Relaxed structures: Al on InGaAs2(001)

The contact is strained to fit the semiconductor's face, in one or more orientations, and the learned potential PET-MAD chose the terminations. DFT then relaxed each cell, with the semiconductor's middle held.

A periodic cell with two interfaces (Al55As36Ga16In16), relaxed in r2SCAN:
123
Lattice="8.3083 0 0 0 8.3083 0 4.1371 2.6768 38.9784" pbc="T T T"
As 2.077 0 0
As 6.231 0 0
As 2.077 4.154 0
As 6.231 4.154 0
In 2.077 2.077 1.597
In 6.231 2.077 1.597
In 2.077 6.231 1.597
In 6.231 6.231 1.597
As 4.154 2.077 3.195
As 8.308 2.077 3.195
As 4.154 6.231 3.195
As 8.308 6.231 3.195
Ga 4.154 4.154 4.557
Ga 8.308 4.154 4.557
Ga 4.154 8.308 4.557
Ga 8.308 8.308 4.557
As 2.066 4.159 5.922
As 6.242 4.159 5.922
As 2.065 8.3 5.925
As 6.242 8.3 5.925
In 2.043 2.077 7.519
In 6.259 2.077 7.518
In 2.047 6.228 7.543
In 6.254 6.228 7.543
As 4.151 2.078 9.046
As 4.151 6.231 9.087
As 8.304 2.078 9.17
As 8.304 6.226 9.199
Ga 4.149 4.134 10.424
Ga 4.149 8.331 10.421
Ga 8.303 4.139 10.581
Ga 8.303 8.321 10.571
As 2.147 4.117 11.909
As 6.15 4.117 11.91
As 2.141 8.355 11.899
As 6.156 8.354 11.9
Al 2.692 6.244 13.128
Al 5.601 6.243 13.129
Al 2.676 2.077 13.36
Al 5.613 2.076 13.36
Al 6.938 3.423 15.421
Al 9.655 3.422 15.421
Al 4.143 3.469 15.402
Al 4.143 6.211 15.389
Al 4.143 8.952 15.383
Al 6.93 8.98 15.394
Al 9.662 8.979 15.393
Al 6.922 6.19 15.457
Al 9.671 6.189 15.454
Al 8.296 2.05 17.431
Al 2.757 2.04 17.453
Al 5.528 2.041 17.453
Al 2.753 4.811 17.468
Al 5.53 4.812 17.469
Al 8.296 4.799 17.502
Al 2.748 7.583 17.459
Al 5.536 7.583 17.46
Al 8.296 7.588 17.46
Al 4.142 3.425 19.413
Al 6.915 3.42 19.448
Al 9.677 3.42 19.448
Al 4.142 6.194 19.415
Al 4.141 8.972 19.424
Al 6.921 8.966 19.413
Al 9.67 8.966 19.413
Al 6.921 6.199 19.459
Al 9.671 6.2 19.458
Al 2.751 2.016 21.404
Al 5.533 2.016 21.404
Al 8.296 2.024 21.419
Al 2.739 4.798 21.394
Al 5.545 4.799 21.395
Al 2.75 7.593 21.388
Al 5.534 7.593 21.388
Al 8.296 7.589 21.41
Al 8.296 4.806 21.482
Al 4.142 3.347 23.367
Al 4.141 6.23 23.379
Al 6.921 3.381 23.485
Al 9.671 3.381 23.485
Al 6.922 6.186 23.476
Al 9.669 6.186 23.476
Al 4.142 8.938 23.481
Al 6.86 8.936 23.469
Al 9.731 8.936 23.469
Al 2.803 4.774 25.334
Al 5.479 4.774 25.333
Al 8.296 1.995 25.497
Al 8.295 7.527 25.491
Al 4.141 2.049 25.781
Al 4.14 7.523 25.779
As 6.286 2.65 26.995
As 10.304 2.651 26.996
As 6.276 6.847 26.983
As 10.313 6.847 26.984
In 6.23 4.752 28.69
In 10.359 4.752 28.691
In 6.219 8.905 28.73
In 10.368 8.905 28.731
As 4.14 4.748 30.291
As 8.294 4.752 30.313
As 4.139 8.902 30.328
As 8.293 8.899 30.336
Ga 4.139 2.68 31.68
Ga 8.293 2.676 31.687
Ga 4.139 6.819 31.679
Ga 8.293 6.824 31.691
As 6.215 2.679 33.05
As 10.371 2.679 33.05
As 6.213 6.827 33.052
As 10.373 6.827 33.052
In 6.214 4.754 34.656
In 10.368 4.754 34.656
In 6.214 8.908 34.656
In 10.368 8.908 34.656
As 4.137 4.754 36.253
As 8.291 4.754 36.253
As 4.137 8.908 36.253
As 8.291 8.908 36.253
Ga 4.137 2.677 37.616
Ga 8.291 2.677 37.616
Ga 4.137 6.831 37.616
Ga 8.291 6.831 37.616

A periodic cell with two interfaces (Al51As36Ga16In16), relaxed in r2SCAN:
119
Lattice="8.3083 0 0 0 8.3083 0 -0.0021 -1.4597 38.6375" pbc="T T T"
As 2.077 0 0
As 6.231 0 0
As 2.077 4.154 0
As 6.231 4.154 0
In 2.077 2.077 1.597
In 6.231 2.077 1.597
In 2.077 6.231 1.597
In 6.231 6.231 1.597
As 0 2.077 3.195
As 4.154 2.077 3.195
As 0 6.231 3.195
As 4.154 6.231 3.195
Ga 0 0 4.557
Ga 4.154 0 4.557
Ga 0 4.154 4.557
Ga 4.154 4.154 4.557
As 2.077 0.004 5.924
As 6.231 0 5.922
As 2.077 4.145 5.919
As 6.231 4.142 5.919
In 2.075 2.077 7.539
In 6.229 2.072 7.537
In 2.075 6.224 7.512
In 6.23 6.222 7.511
As 4.153 2.071 9.138
As 8.306 2.071 9.138
As 4.153 6.216 9.1
As 8.306 6.216 9.1
Ga -0.001 -0.029 10.479
Ga 4.151 -0.029 10.479
Ga 4.155 4.162 10.496
Ga 8.303 4.162 10.496
As 2.075 -0.068 11.873
As 6.229 -0.038 11.867
As 2.075 4.16 11.89
As 6.229 4.19 11.908
Al 2.074 2.034 13.231
Al 6.229 2.059 13.238
Al 2.074 6.198 13.393
Al 6.228 6.251 13.4
Al 0.014 4.801 14.848
Al 4.136 4.802 14.848
Al 0.002 7.556 14.83
Al 4.145 7.557 14.83
Al 0.003 2.024 14.873
Al 4.145 2.025 14.873
Al 6.228 0.613 16.144
Al 2.074 0.602 16.184
Al 2.074 3.435 16.178
Al 6.228 3.432 16.187
Al 2.074 6.181 16.211
Al 6.228 6.184 16.217
Al 4.153 2.022 17.601
Al 8.304 2.022 17.601
Al 0.004 4.801 17.634
Al 4.145 4.801 17.633
Al 4.154 7.546 17.62
Al 8.303 7.546 17.62
Al 2.075 0.637 19.031
Al 6.229 0.635 18.989
Al 2.075 3.404 18.995
Al 6.229 3.4 19.01
Al 2.075 6.175 19.008
Al 6.229 6.182 19.018
Al 4.162 -0.756 20.411
Al 8.297 -0.757 20.41
Al 4.158 2.03 20.384
Al 8.301 2.028 20.384
Al 4.154 4.786 20.381
Al 8.306 4.786 20.381
Al 6.229 0.653 21.72
Al 2.075 3.412 21.811
Al 6.229 3.425 21.814
Al 2.075 6.16 21.838
Al 6.229 6.157 21.821
Al 2.075 0.633 21.919
Al 4.172 2.028 23.147
Al 8.285 2.028 23.147
Al 4.219 -0.737 23.2
Al 8.24 -0.736 23.2
Al 4.152 4.811 23.183
Al 8.305 4.811 23.182
Al 6.228 0.781 24.476
Al 4.167 3.354 25.474
Al 8.296 3.354 25.474
Al 4.175 6.225 25.486
Al 8.29 6.224 25.484
As 2.077 2.766 26.706
As 2.077 6.792 26.715
As 6.232 2.746 26.768
As 6.232 6.73 26.799
In 2.077 0.623 28.269
In 6.232 0.591 28.355
In 2.077 4.775 28.421
In 6.231 4.748 28.532
As 0.025 0.617 29.937
As 4.13 0.617 29.936
As 4.127 4.763 30.049
As 0.027 4.763 30.05
Ga 0.009 2.671 31.358
Ga 4.145 2.671 31.358
Ga 0.008 6.867 31.352
Ga 4.146 6.867 31.351
As 2.077 2.681 32.729
As 6.231 2.684 32.714
As 2.077 6.858 32.724
As 6.231 6.859 32.711
In 2.075 0.617 34.315
In 6.229 0.617 34.315
In 2.075 4.772 34.315
In 6.229 4.772 34.315
As -0.002 0.617 35.912
As 4.152 0.617 35.912
As -0.002 4.772 35.912
As 4.152 4.772 35.912
Ga -0.002 2.694 37.275
Ga 4.152 2.694 37.275
Ga -0.002 6.849 37.275
Ga 4.152 6.849 37.275

A periodic cell with two interfaces (Al60As47Ga20In20), relaxed in r2SCAN:
147
Lattice="4.1541 4.1541 0 -12.4624 8.3083 0 -0.1943 0.2903 38.2152" pbc="T T T"
As -6.231 4.154 0
As -2.077 4.154 0
As 2.077 4.154 0
As -10.385 8.308 0
As -6.231 8.308 0
In -2.077 2.077 1.597
In -6.231 6.231 1.597
In -2.077 6.231 1.597
In -10.385 10.385 1.597
In -6.231 10.385 1.597
As 0 2.077 3.195
As -8.308 6.231 3.195
As -4.154 6.231 3.195
As 0 6.231 3.195
As -8.308 10.385 3.195
Ga -4.154 4.154 4.557
Ga 0 4.154 4.557
Ga -8.308 8.308 4.557
Ga -4.154 8.308 4.557
Ga -8.308 12.462 4.557
As -2.08 4.14 5.923
As 2.071 4.156 5.917
As -10.383 8.312 5.922
As -6.237 8.316 5.922
As -2.081 8.302 5.912
In -2.117 2.064 7.54
In -6.279 6.225 7.51
In -2.082 6.224 7.514
In -10.38 10.395 7.524
In -6.217 10.395 7.536
As -0.013 2.064 9.102
As -4.188 6.226 9.068
As -8.303 10.421 9.121
As -8.315 6.215 9.159
As -0.039 6.233 9.153
Ga -0.059 4.112 10.477
Ga -4.226 4.205 10.475
Ga -4.196 8.239 10.499
Ga -8.273 8.345 10.468
Ga -8.289 12.493 10.514
As 2.03 4.173 11.833
As -2.177 4.18 11.88
As -10.304 8.287 11.885
As -6.253 8.284 11.926
As -2.131 8.299 11.891
Al -2.571 2.094 13.202
Al -6.868 6.201 13.229
Al -10.242 10.399 13.203
Al -5.584 10.354 13.218
Al -1.991 6.242 13.303
As -0.132 2.121 14.054
Al -0.32 6.484 15.31
Al -5.497 4.938 15.482
Al -8.261 5.574 15.481
Al -3.432 6.993 15.492
Al -6.146 7.616 15.544
Al -2.643 4.368 15.602
Al -8.893 8.358 15.575
Al -6.833 10.379 15.599
Al -9.493 11.073 15.669
Al -1.934 1.434 15.791
Al 0.125 3.811 15.796
Al -11.609 8.901 15.763
Al -6.617 6.016 17.818
Al -9.36 6.71 17.838
Al -1.799 7.388 17.764
Al -3.193 2.611 17.882
Al -3.863 5.362 17.866
Al -4.53 8.117 17.858
Al -7.291 8.761 17.914
Al -9.992 9.511 17.919
Al -0.334 1.903 17.99
Al 1.725 3.958 18.015
Al -1.127 4.697 17.96
Al -7.968 11.542 17.997
Al -5.029 6.476 20.127
Al -2.943 8.526 20.12
Al 1.302 2.334 20.2
Al -1.59 3.048 20.194
Al -4.363 3.729 20.174
Al 0.492 5.199 20.173
Al -2.292 5.818 20.172
Al -7.743 7.153 20.166
Al -10.456 7.845 20.174
Al -5.661 9.275 20.152
Al -8.397 9.94 20.214
Al 3.365 4.468 20.268
Al 0.183 3.586 22.298
Al -6.059 7.644 22.367
Al -4.078 9.628 22.43
Al -2.759 4.159 22.483
Al -5.523 4.795 22.453
Al 2.016 5.598 22.504
Al -3.35 6.864 22.496
Al -8.8 8.31 22.502
Al -11.495 9.045 22.473
Al -6.803 10.437 22.506
Al -9.506 11.098 22.52
Al -0.644 6.241 22.638
As -0.43 2.056 24.173
Al -6.849 6.495 24.619
Al -9.528 6.697 24.656
Al -4.187 5.242 24.792
Al -4.258 8.077 24.805
Al -0.178 4.539 24.866
Al -8.31 9.402 24.87
Al -8.476 12.088 25.052
As -6.254 4.476 26.205
As -2.255 4.55 26.243
As 1.863 4.377 26.317
As -10.479 8.504 26.284
As -6.303 8.622 26.287
In -2.279 2.395 27.835
In 1.816 2.336 27.956
In -6.418 6.486 27.975
In -2.222 6.551 27.951
In -6.374 10.686 28.052
As -0.254 2.349 29.541
As -4.314 6.537 29.55
As -0.146 6.54 29.538
As -8.532 10.653 29.544
As -8.458 6.511 29.622
Ga -0.217 0.277 30.914
Ga -0.188 4.446 30.894
Ga -4.316 4.452 30.914
Ga -8.497 8.607 30.95
Ga -4.324 8.58 30.956
As -6.393 4.443 32.292
As -2.251 4.448 32.286
As 1.873 4.439 32.285
As -10.593 8.598 32.283
As -6.414 8.6 32.298
In -2.271 2.367 33.892
In 1.883 2.367 33.892
In -6.426 6.521 33.892
In -2.271 6.521 33.892
In -6.426 10.676 33.892
As -0.194 2.367 35.49
As -8.503 6.521 35.49
As -4.348 6.521 35.49
As -0.194 6.521 35.49
As -8.503 10.676 35.49
Ga -0.194 0.29 36.852
Ga -4.348 4.444 36.852
Ga -0.194 4.444 36.852
Ga -8.503 8.599 36.852
Ga -4.348 8.599 36.852

A periodic cell with two interfaces (Al73As55Ga24In24), relaxed in r2SCAN:
176
Lattice="-8.3083 0 0 -4.1541 -12.4624 0 -1.4717 -1.3405 38.1443" pbc="T T T"
As -10.385 -8.308 0
As -6.231 -8.308 0
As -6.231 -4.154 0
As -2.077 -4.154 0
As -6.231 0 0
As -2.077 0 0
In -10.385 -10.385 1.597
In -6.231 -10.385 1.597
In -10.385 -6.231 1.597
In -6.231 -6.231 1.597
In -6.231 -2.077 1.597
In -2.077 -2.077 1.597
As -8.308 -10.385 3.195
As -4.154 -10.385 3.195
As -8.308 -6.231 3.195
As -4.154 -6.231 3.195
As -8.308 -2.077 3.195
As -4.154 -2.077 3.195
Ga -12.462 -12.462 4.557
Ga -8.308 -12.462 4.557
Ga -8.308 -8.308 4.557
Ga -4.154 -8.308 4.557
Ga -8.308 -4.154 4.557
Ga -4.154 -4.154 4.557
As -10.388 -12.459 5.921
As -6.229 -12.457 5.92
As -10.388 -8.325 5.919
As -6.229 -8.324 5.92
As -6.231 -4.164 5.918
As -2.077 -4.164 5.917
In -10.408 -10.391 7.54
In -6.21 -10.391 7.541
In -10.378 -6.248 7.512
In -6.238 -6.248 7.515
In -6.226 -2.081 7.508
In -2.084 -2.079 7.503
As -8.309 -10.397 9.092
As -4.152 -6.328 9.103
As -8.309 -6.192 9.108
As -4.152 -2.155 9.095
As -8.312 -2.019 9.092
As -4.154 -10.395 9.197
Ga -8.31 -12.513 10.403
Ga -8.3 -8.296 10.429
Ga -4.15 -4.272 10.441
Ga -8.306 -4.072 10.444
Ga -12.467 -12.478 10.558
Ga -4.152 -8.326 10.586
As -6.227 -4.167 11.821
As -2.075 -4.176 11.836
As -10.316 -12.509 11.88
As -6.305 -12.508 11.888
As -10.303 -8.306 11.921
As -6.304 -8.304 11.921
Al -9.708 -10.431 13.14
Al -6.91 -10.426 13.147
Al -5.575 -2.146 13.142
Al -2.741 -2.146 13.14
Al -9.71 -6.188 13.171
Al -6.874 -6.175 13.173
Al -8.312 -10.267 15.436
Al -8.296 -5.275 15.364
Al -5.508 -5.337 15.437
Al -2.788 -5.319 15.43
Al -6.94 -2.798 15.427
Al -4.154 -2.813 15.373
Al -1.376 -2.809 15.425
Al -9.724 -12.765 15.47
Al -6.91 -12.761 15.467
Al -11.118 -10.27 15.454
Al -5.519 -10.275 15.46
Al -9.711 -7.831 15.493
Al -6.929 -7.838 15.482
Al -4.165 -7.815 15.52
Al -12.472 -12.732 15.555
Al -11.1 -11.874 17.831
Al -8.333 -11.895 17.787
Al -9.717 -9.418 17.816
Al -6.939 -9.41 17.807
Al -8.322 -6.928 17.782
Al -5.552 -6.91 17.828
Al -2.791 -6.924 17.81
Al -9.723 -4.448 17.771
Al -6.949 -4.444 17.787
Al -4.195 -4.428 17.806
Al -8.345 -1.945 17.82
Al -5.569 -1.938 17.78
Al -2.813 -1.948 17.759
Al -5.564 -11.886 17.856
Al -4.173 -9.396 17.882
Al -9.742 -12.751 20.119
Al -12.489 -12.722 20.127
Al -6.985 -12.748 20.093
Al -11.065 -10.227 20.135
Al -8.351 -10.244 20.087
Al -9.727 -7.75 20.121
Al -6.95 -7.753 20.122
Al -4.183 -7.746 20.145
Al -8.35 -5.261 20.142
Al -2.844 -5.245 20.07
Al -9.75 -2.802 20.061
Al -6.981 -2.786 20.1
Al -4.228 -2.766 20.102
Al -5.56 -10.216 20.212
Al -5.599 -5.255 20.171
Al -1.426 -1.13 22.287
Al -12.386 -11.016 22.431
Al -7.043 -11.033 22.397
Al -8.308 -8.587 22.377
Al -9.816 -5.898 22.403
Al -4.233 -1.053 22.433
Al -6.942 -1.048 22.431
Al -5.535 -8.501 22.542
Al -11.069 -8.445 22.496
Al -6.983 -6.065 22.543
Al -4.251 -5.988 22.493
Al -8.372 -3.498 22.526
Al -5.629 -3.548 22.51
Al -2.856 -3.488 22.483
Al -9.729 -11.072 22.639
As -5.58 -11.873 24.221
Al -8.783 -7.045 24.496
Al -9.711 -9.51 24.835
Al -5.675 -4.89 24.841
Al -9.908 -4.622 24.816
Al -5.611 -2.017 24.82
Al -5.566 -9.507 24.997
Al -1.463 -1.896 24.989
As -7.733 -5.429 26.227
As -3.592 -5.418 26.167
As -7.631 -1.433 26.223
As -3.601 -1.409 26.22
As -11.76 -9.6 26.291
As -7.677 -9.606 26.32
In -11.816 -11.754 27.814
In -7.691 -11.771 27.84
In -3.503 -7.493 27.834
In -7.676 -7.528 27.934
In -3.615 -3.425 27.898
In -7.728 -3.371 27.982
As -5.596 -11.747 29.433
As -9.764 -11.736 29.462
As -9.777 -7.53 29.491
As -5.568 -7.545 29.476
As -9.838 -3.416 29.51
As -5.639 -3.432 29.546
Ga -5.606 -9.661 30.812
Ga -9.772 -9.649 30.829
Ga -1.475 -1.328 30.85
Ga -9.781 -5.481 30.876
Ga -5.621 -5.507 30.885
Ga -5.63 -1.325 30.865
As -11.849 -9.65 32.206
As -7.687 -9.648 32.197
As -7.704 -5.496 32.232
As -3.546 -5.495 32.238
As -7.71 -1.337 32.223
As -3.549 -1.335 32.223
In -11.857 -11.726 33.821
In -7.703 -11.726 33.821
In -7.703 -7.572 33.821
In -3.549 -7.572 33.821
In -7.703 -3.418 33.821
In -3.549 -3.418 33.821
As -9.78 -11.726 35.419
As -5.626 -11.726 35.419
As -9.78 -7.572 35.419
As -5.626 -7.572 35.419
As -9.78 -3.418 35.419
As -5.626 -3.418 35.419
Ga -9.78 -9.649 36.782
Ga -5.626 -9.649 36.782
Ga -9.78 -5.495 36.782
Ga -5.626 -5.495 36.782
Ga -5.626 -1.34 36.782
Ga -1.472 -1.34 36.782
